Relaxed structures from a DFT study of these cases:
- an O vacancy with added NH near the interface of amorphous Al2O3 on bixbyite In2O3(001)
- an O vacancy near the interface of amorphous Al2O3 on bixbyite In2O3(001)

They can include metastable forms and reference structures, such as a clean host or a free molecule. Learned potentials proposed many of the starting structures, and made any amorphous part.

A periodic cell (Al44HIn48NO137), relaxed in r2SCAN:
231
Lattice="10.1571 0 0 0 10.1571 0 0 0 26.5713" pbc="T T T"
O 6.487 4.032 0.121
O 1.956 4.519 0.254
O 3.878 9.476 0.344
In 2.675 7.77 0.937
In 7.875 2.697 1.111
In 0.083 4.966 1.067
In 7.598 7.757 1.135
In 0.21 9.832 1.056
In 5.289 0.577 1.244
In 2.704 2.794 1.224
In 5.343 5.437 1.248
O 9.316 1.244 2.091
O 1.198 6.439 2.132
O 6.308 9.101 2.133
O 4.2 4.037 2.224
O 4.005 6.798 2.33
O 1.72 9.171 2.405
O 3.662 1.344 2.543
O 8.741 4.138 2.477
O 6.791 6.34 2.52
O 9.072 8.662 2.463
O 6.506 1.745 2.621
O 1.372 3.637 2.675
In 7.828 0.126 3.319
In 2.656 5.25 3.307
In 0.483 7.765 3.641
In 9.978 2.677 3.676
In 5.518 7.763 3.664
In 4.922 2.683 3.756
In 2.666 0.156 3.983
In 7.794 5.227 4.055
O 1.352 1.704 4.827
O 6.449 3.676 4.83
O 9.11 6.813 4.794
O 4.007 8.73 4.756
O 8.743 1.273 4.87
O 3.664 4.145 4.9
O 1.735 6.361 4.875
O 6.792 9.199 4.855
O 6.323 6.442 5.232
O 1.252 9.112 5.205
O 4.111 1.338 5.275
O 9.211 4.033 5.26
In 0.155 0.496 6.218
In 2.696 2.709 6.212
In 7.785 2.697 6.238
In 5.227 4.9 6.235
In 0.164 5.59 6.216
In 2.676 7.781 6.211
In 7.76 7.786 6.203
In 5.235 9.97 6.213
O 6.344 1.364 7.213
O 1.285 4.053 7.188
O 4.107 6.443 7.191
O 9.187 9.123 7.178
O 8.736 6.369 7.541
O 3.649 9.206 7.543
O 1.733 1.278 7.569
O 6.803 4.132 7.558
O 1.343 6.821 7.645
O 6.417 8.752 7.628
O 9.122 1.721 7.651
O 4.033 3.662 7.672
In 7.756 0.163 8.418
In 2.696 5.25 8.428
In 0.537 2.702 8.742
In 5.58 2.72 8.788
In 4.87 7.787 8.753
In 9.954 7.79 8.758
In 2.685 0.166 9.1
In 7.768 5.273 9.082
O 9.154 3.695 9.795
O 4.034 1.737 9.939
O 6.421 6.836 9.85
O 1.34 8.759 9.881
O 8.732 9.223 9.946
O 6.787 1.279 9.998
O 1.737 4.131 9.97
O 3.65 6.378 9.966
O 6.401 4.063 10.31
O 9.195 6.448 10.32
O 4.094 9.149 10.311
O 1.279 1.367 10.353
In 7.901 2.706 11.188
In 5.171 0.522 11.329
In 2.704 2.703 11.348
In 0.159 4.896 11.278
In 5.265 5.598 11.308
In 2.688 7.821 11.298
In 7.733 7.801 11.294
In 0.154 9.985 11.315
O 4.145 4.043 12.204
O 6.317 9.221 12.246
O 1.232 6.447 12.315
O 9.222 1.355 12.37
O 8.787 4.123 12.582
O 6.792 6.404 12.622
O 9.132 8.737 12.648
O 6.61 1.941 12.724
O 1.365 3.65 12.724
O 4.027 6.894 12.685
O 1.703 9.189 12.669
O 3.701 1.305 12.849
H 6.876 2.599 13.439
In 2.708 5.304 13.367
In 7.76 0.077 13.476
In 0.407 7.693 13.846
In 10.007 2.75 13.917
In 4.789 2.759 14.037
In 5.489 7.744 13.978
In 7.818 5.253 14.146
In 2.555 0.063 14.293
O 3.613 4.237 14.834
N 6.671 3.558 14.907
O 8.889 6.938 14.873
O 6.994 8.922 14.887
O 4.121 9.031 15.034
O 1.08 1.436 15.083
O 5.828 1.146 15.175
O 8.694 1.11 15.208
O 2.057 6.34 15.235
O 9.379 4.174 15.322
O 5.975 6.202 15.321
O 1.086 8.93 15.451
Al 7.238 2.007 15.767
Al 8.004 8.042 15.966
Al 4.772 0.125 16.104
Al 10.126 0.185 16.103
O 3.373 1.228 16.234
Al 6.018 4.721 16.21
Al 3.007 4.966 16.316
O 1.569 3.902 16.505
Al 1.915 2.115 16.734
Al 0.018 4.795 16.742
Al 1.648 7.343 16.679
O 9.13 9.063 16.929
O 4.6 4.103 17.1
O 0.089 6.531 17.221
O 7.456 4.87 17.375
O 7.073 7.609 17.385
O 0.635 1.087 17.531
O 7.289 2.045 17.547
O 2.837 6.171 17.639
O 5.551 9.886 17.604
O 1.446 8.531 18.039
O 9.736 3.945 18.338
Al 7.977 3.466 18.402
Al 7.574 6.302 18.407
Al 9.843 8.134 18.374
O 2.455 2.757 18.488
Al 4.171 3.206 18.547
Al 5.849 8.29 18.588
Al 6.508 0.807 18.715
O 4.135 8.006 19.003
Al 0.752 0.701 19.27
Al 1.086 3.583 19.349
O 5.013 1.821 19.382
Al 3.378 6.243 19.393
O 6.188 6.585 19.401
Al 2.585 8.717 19.369
O 8.882 6.945 19.463
O 4.274 4.574 19.647
O 6.81 9.404 19.61
O 9.729 9.536 19.618
O 6.913 3.91 19.712
O 2.452 0.269 19.774
O 7.714 1.447 20.037
O 0.297 2.185 20.169
O 1.873 4.853 20.282
O 2.092 7.312 20.296
Al 5.929 5.308 20.596
Al 8.226 9.832 20.665
Al 3.928 1.017 20.769
Al 6.476 2.564 20.906
O 4.28 6.265 21.217
Al 8.556 6.778 21.259
Al 3.667 4.243 21.411
O 3.095 2.475 21.516
Al 9.253 2.268 21.552
Al 1.651 6.161 21.638
O 5.533 1.219 21.732
O 7.294 5.674 21.739
O 5.431 3.941 21.783
O 7.892 8.368 21.805
O 3.735 9.494 21.775
O 9.159 0.539 22.022
O 10.042 6.113 22.007
O 7.748 2.952 22.096
Al 3.985 7.721 22.197
O 0.141 3.383 22.506
O 2.496 4.676 22.716
Al 1.822 2.853 22.814
O 1.487 0.971 22.944
O 2.392 7.351 22.86
Al 6.929 4.237 23.078
Al 2.932 10.156 23.201
Al 6.94 8.291 23.345
Al -0.001 0.079 23.397
Al 9.948 4.949 23.402
Al 5.731 1.187 23.474
O 5.215 7.738 23.493
O 0.107 8.574 23.953
O 6.899 10.02 23.983
O 4.109 0.922 24.122
O 6.165 2.73 24.163
O 8.425 4.665 24.17
O 6.117 5.389 24.17
O 7.946 7.37 24.439
Al 1.753 7.708 24.536
O 1.661 3.143 24.599
O 0.845 5.875 24.564
O 2.495 9.354 24.658
O 9.492 1.055 24.785
Al 4.829 6.365 24.887
Al 2.327 4.866 25.131
O 4.11 4.591 25.314
Al 7.486 5.788 25.262
Al 7.925 0.353 25.374
O 3.134 6.818 25.444
Al 9.448 7.768 25.39
Al 0.47 2.25 25.571
Al 5.273 3.278 25.572
Al 3.233 0.476 25.746
O 6.02 6.741 26.288
O 0.875 8.076 26.324
O 8.61 9.146 26.305
O 4.227 2.013 26.431
O 1.597 1.173 26.528
O 6.948 1.174 26.521
O 8.79 6.338 26.544
O 9.593 3.226 26.556

A periodic cell (Al44HIn48NO137), relaxed in r2SCAN:
231
Lattice="10.1571 0 0 0 10.1571 0 0 0 26.5713" pbc="T T T"
O 6.486 4.03 0.12
O 1.956 4.519 0.258
O 3.875 9.474 0.345
In 2.672 7.769 0.943
In 7.872 2.694 1.112
In 0.081 4.962 1.074
In 7.595 7.755 1.135
In 0.207 9.832 1.058
In 5.285 0.575 1.245
In 2.701 2.791 1.228
In 5.34 5.434 1.25
O 9.309 1.242 2.088
O 1.192 6.439 2.135
O 6.304 9.098 2.129
O 4.194 4.036 2.226
O 4 6.794 2.329
O 1.714 9.17 2.406
O 3.655 1.341 2.541
O 8.733 4.136 2.476
O 6.785 6.34 2.519
O 9.067 8.66 2.462
O 6.498 1.743 2.621
O 1.363 3.636 2.673
In 7.82 0.122 3.319
In 2.648 5.247 3.311
In 0.473 7.763 3.646
In 9.969 2.676 3.677
In 5.511 7.762 3.664
In 4.909 2.679 3.761
In 2.654 0.156 3.986
In 7.783 5.226 4.055
O 1.34 1.705 4.828
O 6.434 3.681 4.824
O 9.097 6.812 4.798
O 3.994 8.725 4.753
O 8.734 1.272 4.864
O 3.648 4.141 4.903
O 1.721 6.358 4.877
O 6.782 9.192 4.85
O 6.309 6.44 5.232
O 1.241 9.112 5.204
O 4.088 1.336 5.274
O 9.198 4.033 5.255
In 0.145 0.497 6.22
In 2.675 2.707 6.222
In 7.767 2.698 6.227
In 5.21 4.902 6.239
In 0.148 5.589 6.22
In 2.662 7.779 6.214
In 7.745 7.78 6.207
In 5.218 9.966 6.205
O 6.327 1.363 7.175
O 1.257 4.051 7.201
O 4.088 6.441 7.194
O 9.175 9.12 7.172
O 3.631 9.208 7.541
O 1.707 1.283 7.58
O 9.106 1.73 7.637
O 6.788 4.126 7.556
O 8.72 6.361 7.55
O 1.327 6.821 7.646
O 6.4 8.75 7.621
O 4.013 3.664 7.671
In 7.743 0.168 8.396
In 2.671 5.246 8.434
In 0.489 2.706 8.761
In 5.559 2.705 8.774
In 4.852 7.794 8.752
In 9.94 7.787 8.761
In 2.667 0.168 9.105
In 7.755 5.249 9.091
O 6.402 6.825 9.835
O 6.778 1.28 9.935
O 4.003 1.736 9.929
O 9.101 3.662 9.867
O 1.317 8.763 9.889
O 8.713 9.222 9.932
O 1.696 4.133 9.978
O 3.624 6.384 9.963
O 6.355 4.065 10.304
O 9.179 6.437 10.327
O 4.077 9.156 10.315
O 1.239 1.368 10.355
In 5.181 0.537 11.328
In 2.667 2.691 11.343
In 7.771 2.704 11.271
In 0.116 4.879 11.303
In 5.239 5.604 11.291
In 2.672 7.823 11.297
In 7.713 7.805 11.268
In 0.111 10.005 11.309
O 4.118 4.036 12.171
O 6.265 9.134 12.232
O 1.214 6.438 12.334
O 9.169 1.381 12.39
O 6.408 1.802 12.634
O 8.711 4.129 12.65
O 6.799 6.392 12.604
O 9.091 8.767 12.636
O 1.33 3.655 12.737
O 4.016 6.878 12.681
O 1.681 9.2 12.666
O 3.599 1.3 12.85
In 7.666 0.122 13.427
In 2.708 5.278 13.373
In 0.421 7.765 13.805
In 4.866 2.707 13.902
In 9.983 2.75 13.934
In 5.489 7.762 13.935
H 7.158 3.363 14.059
In 7.921 5.44 14.158
In 2.55 0.073 14.3
O 3.753 4.246 14.809
O 8.951 7.063 14.913
O 6.971 8.957 14.885
N 6.738 3.5 14.974
O 4.11 8.999 15.039
O 1.056 1.439 15.096
O 5.768 1.148 15.214
O 8.681 1.084 15.223
O 2.113 6.313 15.242
O 9.401 4.263 15.294
O 6.101 6.183 15.253
O 1.101 8.93 15.46
Al 7.217 1.886 15.821
Al 7.996 8.121 15.982
Al 4.737 0.089 16.128
Al 10.135 0.184 16.113
Al 6.055 4.735 16.192
O 3.328 1.155 16.277
Al 3.051 4.947 16.282
O 1.603 3.886 16.451
Al 1.912 2.103 16.741
Al 0.068 4.803 16.732
Al 1.684 7.334 16.668
O 9.136 9.084 16.966
O 4.665 4.082 17.088
O 0.13 6.528 17.227
O 7.469 4.866 17.368
O 7.064 7.604 17.372
O 0.628 1.092 17.547
O 7.293 2.03 17.575
O 2.873 6.141 17.63
O 5.563 9.875 17.614
O 1.476 8.524 18.033
O 9.764 3.937 18.313
Al 7.998 3.466 18.396
Al 7.59 6.305 18.395
Al 9.878 8.124 18.379
O 2.47 2.775 18.473
Al 4.194 3.204 18.54
Al 5.857 8.279 18.599
Al 6.509 0.793 18.742
O 4.144 7.995 19.007
Al 0.758 0.697 19.281
Al 1.101 3.58 19.35
O 5.02 1.814 19.384
Al 3.375 6.227 19.392
O 6.207 6.577 19.397
Al 2.6 8.717 19.373
O 8.896 6.938 19.454
O 4.294 4.567 19.642
O 6.822 9.388 19.62
O 9.753 9.521 19.633
O 6.939 3.899 19.712
O 2.461 0.271 19.774
O 7.722 1.429 20.055
O 0.304 2.189 20.169
O 1.89 4.859 20.268
O 2.096 7.311 20.295
Al 5.944 5.3 20.591
Al 8.243 9.822 20.674
Al 3.933 1.018 20.773
Al 6.49 2.559 20.913
O 4.287 6.258 21.214
Al 8.566 6.771 21.256
Al 3.682 4.242 21.409
O 3.101 2.477 21.513
Al 9.262 2.262 21.559
Al 1.661 6.159 21.64
O 5.537 1.218 21.735
O 7.305 5.668 21.736
O 5.445 3.937 21.779
O 7.906 8.359 21.808
O 3.741 9.49 21.772
O 9.174 0.534 22.026
O 10.052 6.107 22.002
O 7.759 2.946 22.104
Al 3.993 7.715 22.195
O 0.15 3.382 22.506
O 2.502 4.675 22.706
Al 1.832 2.855 22.817
O 1.498 0.971 22.945
O 2.4 7.351 22.86
Al 6.936 4.234 23.081
Al 2.939 10.15 23.201
Al 6.948 8.287 23.346
Al 0.012 0.076 23.404
Al 9.955 4.947 23.403
Al 5.736 1.183 23.478
O 5.222 7.736 23.491
O 0.111 8.569 23.953
O 6.906 10.017 23.98
O 4.115 0.916 24.124
O 6.166 2.729 24.163
O 8.431 4.664 24.171
O 6.122 5.387 24.168
O 7.95 7.367 24.441
Al 1.756 7.705 24.537
O 1.665 3.147 24.6
O 0.851 5.874 24.562
O 2.496 9.352 24.658
O 9.498 1.054 24.786
Al 4.832 6.361 24.887
Al 2.33 4.869 25.14
O 4.113 4.588 25.313
Al 7.489 5.785 25.265
Al 7.93 0.352 25.375
O 3.136 6.813 25.443
Al 9.451 7.765 25.393
Al 0.473 2.253 25.573
Al 5.274 3.273 25.573
Al 3.233 0.474 25.748
O 6.021 6.736 26.287
O 0.878 8.073 26.324
O 8.612 9.145 26.305
O 4.226 2.011 26.431
O 1.598 1.172 26.527
O 6.947 1.173 26.517
O 8.791 6.336 26.546
O 9.592 3.226 26.556

A periodic cell (Al44HIn48NO137, charge +1, net moment 1 μB), relaxed in r2SCAN:
231
Lattice="10.1571 0 0 0 10.1571 0 0 0 26.5713" pbc="T T T"
O 6.489 4.039 0.121
O 1.96 4.526 0.269
O 3.877 9.481 0.347
In 2.676 7.777 0.941
In 7.873 2.703 1.11
In 0.079 4.971 1.07
In 7.594 7.763 1.134
In 0.208 9.839 1.056
In 5.289 0.581 1.242
In 2.7 2.794 1.229
In 5.34 5.441 1.249
O 9.312 1.249 2.094
O 1.193 6.444 2.134
O 6.304 9.105 2.134
O 4.198 4.041 2.226
O 4 6.8 2.332
O 1.714 9.175 2.406
O 3.66 1.345 2.545
O 8.737 4.142 2.479
O 6.785 6.347 2.522
O 9.066 8.668 2.464
O 6.502 1.75 2.621
O 1.369 3.638 2.681
In 7.821 0.13 3.313
In 2.65 5.253 3.299
In 0.473 7.769 3.634
In 9.969 2.681 3.671
In 5.51 7.768 3.657
In 4.915 2.684 3.751
In 2.657 0.159 3.978
In 7.785 5.231 4.05
O 1.34 1.705 4.827
O 6.438 3.681 4.831
O 9.1 6.817 4.794
O 3.998 8.734 4.754
O 8.73 1.277 4.872
O 3.652 4.148 4.9
O 1.724 6.359 4.873
O 6.783 9.206 4.856
O 6.311 6.447 5.234
O 1.24 9.114 5.203
O 4.1 1.344 5.279
O 9.198 4.035 5.261
In 0.14 0.497 6.205
In 2.681 2.712 6.201
In 7.77 2.7 6.227
In 5.213 4.903 6.222
In 0.153 5.593 6.202
In 2.663 7.781 6.194
In 7.749 7.791 6.191
In 5.223 9.973 6.2
O 6.328 1.366 7.221
O 1.266 4.055 7.19
O 4.09 6.44 7.186
O 9.173 9.128 7.177
O 8.725 6.373 7.539
O 3.635 9.203 7.535
O 1.709 1.284 7.568
O 6.786 4.131 7.56
O 1.334 6.823 7.642
O 6.405 8.757 7.627
O 9.098 1.727 7.655
O 4.013 3.665 7.672
In 7.74 0.169 8.404
In 2.676 5.249 8.411
In 0.51 2.707 8.728
In 4.854 7.78 8.723
In 9.942 7.792 8.736
In 5.559 2.723 8.772
In 2.657 0.155 9.074
In 7.757 5.274 9.066
O 9.137 3.699 9.814
O 6.403 6.837 9.837
O 4.009 1.725 9.919
O 1.319 8.757 9.88
O 8.715 9.236 9.937
O 6.765 1.281 10.02
O 1.717 4.134 9.972
O 3.632 6.365 9.964
O 6.382 4.068 10.308
O 9.184 6.454 10.319
O 4.071 9.125 10.293
O 1.25 1.369 10.35
In 7.863 2.721 11.186
In 5.143 0.488 11.274
In 2.677 2.699 11.313
In 0.149 4.902 11.27
In 5.242 5.602 11.279
In 2.671 7.805 11.281
In 7.719 7.815 11.252
In 0.135 9.988 11.293
O 4.134 4.021 12.192
O 1.231 6.432 12.326
O 6.307 9.241 12.25
O 9.175 1.364 12.37
O 8.775 4.131 12.603
O 6.777 6.428 12.592
O 9.118 8.738 12.628
O 1.37 3.644 12.746
O 4.025 6.887 12.684
O 1.688 9.183 12.657
O 3.677 1.261 12.807
O 6.572 2.043 12.796
In 2.721 5.292 13.374
In 7.769 0.066 13.457
H 6.96 2.641 13.498
In 0.413 7.716 13.817
In 4.742 2.704 13.943
In 10.005 2.735 13.908
In 5.495 7.753 13.957
In 7.838 5.34 14.093
In 2.548 0.038 14.285
O 3.768 4.267 14.825
O 8.905 6.975 14.861
O 6.976 8.954 14.903
N 6.838 3.524 15.037
O 4.158 9.057 15.01
O 1.065 1.41 15.064
O 8.707 1.045 15.217
O 5.805 1.26 15.209
O 2.119 6.31 15.235
O 9.283 4.136 15.337
O 6.09 6.153 15.263
O 1.105 8.902 15.447
Al 7.304 1.921 15.847
Al 7.998 8.053 15.972
Al 4.769 0.148 16.107
Al 10.15 0.145 16.11
O 3.355 1.223 16.202
Al 6.066 4.74 16.277
Al 3.028 4.935 16.303
O 1.554 3.88 16.383
Al 1.903 2.107 16.719
Al 0.003 4.767 16.741
Al 1.657 7.294 16.686
O 9.139 9.041 16.938
O 4.639 4.094 17.108
O 0.091 6.496 17.194
O 7.492 4.869 17.416
O 7.057 7.587 17.372
O 0.645 1.069 17.527
O 7.334 2.016 17.597
O 2.828 6.115 17.645
O 5.572 9.895 17.589
O 1.455 8.497 18.032
O 9.763 3.92 18.328
O 2.45 2.8 18.436
Al 8.003 3.451 18.445
Al 7.595 6.315 18.43
Al 9.859 8.134 18.39
Al 4.179 3.204 18.56
Al 5.846 8.28 18.592
Al 6.504 0.798 18.75
O 4.131 7.986 18.973
Al 0.754 0.702 19.279
O 5.001 1.804 19.373
Al 1.1 3.587 19.366
Al 3.344 6.213 19.411
O 6.205 6.587 19.412
Al 2.595 8.714 19.366
O 8.907 6.948 19.469
O 6.812 9.39 19.612
O 9.735 9.538 19.617
O 6.92 3.899 19.729
O 4.285 4.565 19.657
O 2.457 0.272 19.754
O 7.709 1.435 20.064
O 0.303 2.189 20.171
O 1.883 4.882 20.258
O 2.094 7.324 20.307
Al 5.939 5.314 20.611
Al 8.232 9.829 20.68
Al 3.93 1.015 20.778
Al 6.492 2.566 20.938
O 4.285 6.265 21.218
Al 8.57 6.78 21.278
Al 3.691 4.242 21.428
O 3.096 2.482 21.503
Al 9.27 2.264 21.578
O 5.532 1.225 21.738
O 7.31 5.672 21.742
Al 1.661 6.167 21.655
O 5.447 3.944 21.797
O 7.899 8.369 21.81
O 3.735 9.497 21.768
O 9.178 0.534 22.025
O 10.054 6.112 22.015
O 7.766 2.95 22.116
Al 3.992 7.722 22.202
O 0.156 3.39 22.508
O 2.5 4.679 22.701
Al 1.834 2.858 22.823
O 1.498 0.977 22.943
O 2.402 7.357 22.869
Al 6.942 4.237 23.098
Al 2.937 10.153 23.205
Al 0.013 0.079 23.408
Al 9.959 4.951 23.416
Al 6.945 8.296 23.354
Al 5.734 1.189 23.485
O 5.221 7.745 23.494
O 0.112 8.572 23.955
O 6.906 10.026 23.983
O 4.111 0.925 24.123
O 6.167 2.734 24.167
O 8.434 4.668 24.18
O 6.124 5.396 24.173
O 7.951 7.373 24.442
Al 1.756 7.711 24.545
O 1.667 3.155 24.604
O 0.857 5.878 24.569
O 2.494 9.36 24.662
O 9.5 1.061 24.785
Al 4.834 6.37 24.892
Al 2.333 4.877 25.154
O 4.114 4.597 25.316
Al 7.49 5.793 25.272
Al 7.931 0.36 25.376
Al 9.45 7.774 25.396
O 3.138 6.822 25.452
Al 0.474 2.259 25.576
Al 5.275 3.281 25.578
Al 3.232 0.481 25.75
O 6.023 6.747 26.292
O 0.878 8.08 26.327
O 8.612 9.153 26.307
O 4.226 2.018 26.433
O 1.598 1.179 26.532
O 6.948 1.181 26.519
O 8.793 6.344 26.549
O 9.595 3.232 26.559

A periodic cell (Al44HIn48NO137, charge +1, net moment 1 μB), relaxed in r2SCAN:
231
Lattice="10.1571 0 0 0 10.1571 0 0 0 26.5713" pbc="T T T"
O 6.495 4.048 0.116
O 1.964 4.532 0.27
O 3.879 9.485 0.346
In 2.677 7.783 0.945
In 7.876 2.708 1.109
In 0.083 4.975 1.075
In 7.597 7.768 1.134
In 0.209 9.845 1.057
In 5.29 0.588 1.242
In 2.703 2.8 1.231
In 5.343 5.446 1.25
O 9.312 1.255 2.088
O 1.194 6.452 2.135
O 6.306 9.112 2.128
O 4.198 4.048 2.225
O 4.001 6.806 2.33
O 1.714 9.183 2.405
O 3.659 1.352 2.541
O 8.735 4.149 2.476
O 6.786 6.355 2.519
O 9.067 8.675 2.462
O 6.501 1.758 2.619
O 1.367 3.646 2.677
In 7.821 0.137 3.312
In 2.649 5.261 3.303
In 0.472 7.777 3.637
In 9.967 2.69 3.67
In 5.509 7.777 3.656
In 4.91 2.692 3.754
In 2.652 0.171 3.978
In 7.782 5.242 4.048
O 3.994 8.742 4.75
O 1.336 1.718 4.826
O 6.43 3.698 4.823
O 9.095 6.828 4.795
O 6.78 9.212 4.849
O 8.729 1.286 4.864
O 3.645 4.157 4.901
O 1.72 6.37 4.874
O 6.307 6.458 5.231
O 1.237 9.126 5.201
O 4.086 1.354 5.275
O 9.194 4.047 5.255
In 0.139 0.511 6.206
In 2.67 2.724 6.209
In 7.762 2.714 6.214
In 5.205 4.919 6.224
In 0.145 5.605 6.203
In 2.658 7.795 6.196
In 7.742 7.798 6.194
In 5.216 9.983 6.191
O 6.318 1.381 7.184
O 1.249 4.067 7.196
O 4.083 6.457 7.189
O 9.169 9.14 7.169
O 8.719 6.38 7.546
O 3.625 9.223 7.533
O 1.696 1.302 7.576
O 9.092 1.748 7.637
O 6.781 4.14 7.556
O 1.326 6.838 7.639
O 6.398 8.771 7.619
O 4.003 3.683 7.669
In 7.734 0.19 8.381
In 2.664 5.263 8.411
In 0.473 2.726 8.737
In 4.843 7.811 8.726
In 9.937 7.804 8.736
In 5.551 2.725 8.756
In 2.658 0.179 9.083
In 7.751 5.268 9.073
O 6.39 6.842 9.818
O 3.996 1.75 9.917
O 9.095 3.684 9.874
O 1.309 8.777 9.883
O 8.707 9.25 9.92
O 6.771 1.298 9.957
O 1.685 4.156 9.97
O 3.612 6.394 9.958
O 1.221 1.387 10.344
O 6.347 4.085 10.304
O 9.173 6.462 10.324
O 4.072 9.165 10.307
In 7.699 7.84 11.22
In 5.175 0.55 11.296
In 2.643 2.71 11.297
In 7.756 2.734 11.262
In 0.119 4.905 11.282
In 5.22 5.622 11.258
In 2.667 7.833 11.278
In 0.103 10.018 11.281
O 4.101 4.039 12.158
O 6.265 9.177 12.232
O 1.216 6.441 12.343
O 9.147 1.397 12.385
O 6.782 6.439 12.567
O 9.078 8.78 12.617
O 6.393 1.88 12.685
O 1.337 3.666 12.745
O 8.719 4.146 12.654
O 4.015 6.888 12.679
O 1.666 9.206 12.651
O 3.564 1.27 12.802
In 7.679 0.124 13.411
In 2.722 5.286 13.376
In 4.76 2.663 13.832
In 0.41 7.789 13.773
In 10.001 2.727 13.904
In 5.497 7.773 13.916
H 7.103 3.263 14.133
In 7.929 5.495 14.069
In 2.543 0.051 14.287
O 3.824 4.228 14.802
O 8.951 7.071 14.894
O 6.959 8.982 14.899
O 4.161 9.059 15
O 1.057 1.419 15.08
N 6.999 3.458 15.135
O 8.717 0.991 15.228
O 5.783 1.285 15.241
O 6.138 6.099 15.188
O 2.185 6.29 15.246
O 9.309 4.195 15.312
O 1.12 8.899 15.452
Al 7.314 1.776 15.91
Al 7.999 8.124 15.983
Al 0.013 0.137 16.121
Al 4.756 0.138 16.117
O 3.334 1.181 16.24
Al 6.1 4.74 16.257
Al 3.065 4.919 16.28
O 1.573 3.875 16.366
Al 1.906 2.1 16.727
Al 0.037 4.77 16.748
Al 1.691 7.283 16.678
O 9.148 9.054 16.974
O 4.691 4.076 17.093
O 0.125 6.491 17.197
O 7.048 7.57 17.343
O 7.507 4.856 17.406
O 0.647 1.07 17.541
O 7.353 1.994 17.632
O 2.861 6.091 17.642
O 5.6 9.891 17.583
O 1.481 8.49 18.025
O 9.782 3.915 18.321
O 2.466 2.81 18.43
Al 8.023 3.446 18.449
Al 7.609 6.312 18.413
Al 9.89 8.124 18.398
Al 4.201 3.2 18.551
Al 5.858 8.269 18.588
Al 6.508 0.784 18.779
O 4.144 7.987 18.969
Al 0.761 0.698 19.29
O 5.007 1.794 19.372
Al 1.118 3.582 19.371
Al 3.355 6.205 19.408
O 6.218 6.575 19.395
Al 2.61 8.713 19.367
O 8.915 6.941 19.457
O 6.829 9.369 19.613
O 9.757 9.524 19.632
O 6.938 3.887 19.729
O 4.303 4.558 19.651
O 2.466 0.272 19.755
O 7.713 1.415 20.087
O 0.309 2.19 20.173
O 1.9 4.881 20.254
O 2.105 7.32 20.302
Al 5.951 5.309 20.604
Al 8.248 9.819 20.689
Al 3.936 1.015 20.781
Al 6.505 2.563 20.948
O 4.297 6.265 21.208
Al 8.58 6.776 21.273
Al 3.703 4.24 21.424
O 3.103 2.484 21.499
Al 9.282 2.261 21.589
O 5.536 1.226 21.741
O 7.32 5.669 21.734
Al 1.674 6.166 21.656
O 5.458 3.942 21.792
O 7.911 8.363 21.811
O 3.742 9.496 21.765
O 9.194 0.53 22.031
O 10.065 6.109 22.009
O 7.777 2.949 22.123
Al 4.003 7.721 22.199
O 0.168 3.392 22.509
O 2.513 4.681 22.695
Al 1.846 2.861 22.827
O 1.51 0.979 22.943
O 2.412 7.358 22.865
Al 6.95 4.238 23.1
Al 2.946 10.151 23.205
Al 0.028 0.078 23.416
Al 9.966 4.952 23.416
Al 6.955 8.296 23.356
Al 5.74 1.189 23.489
O 5.23 7.747 23.49
O 0.119 8.57 23.954
O 6.915 10.027 23.98
O 4.118 0.923 24.124
O 6.171 2.738 24.165
O 8.441 4.671 24.179
O 6.131 5.401 24.168
O 7.958 7.373 24.443
Al 1.762 7.711 24.545
O 1.675 3.16 24.605
O 0.866 5.879 24.564
O 2.497 9.361 24.661
O 9.509 1.064 24.785
Al 4.84 6.37 24.892
Al 2.341 4.883 25.158
O 4.121 4.599 25.314
Al 7.494 5.793 25.276
Al 7.938 0.365 25.376
O 3.144 6.822 25.448
Al 9.456 7.775 25.398
Al 0.481 2.265 25.577
Al 5.28 3.283 25.578
Al 3.235 0.485 25.752
O 6.027 6.749 26.289
O 0.883 8.081 26.326
O 8.618 9.157 26.305
O 4.229 2.022 26.431
O 1.602 1.183 26.53
O 6.951 1.188 26.513
O 8.797 6.347 26.55
O 9.598 3.239 26.557
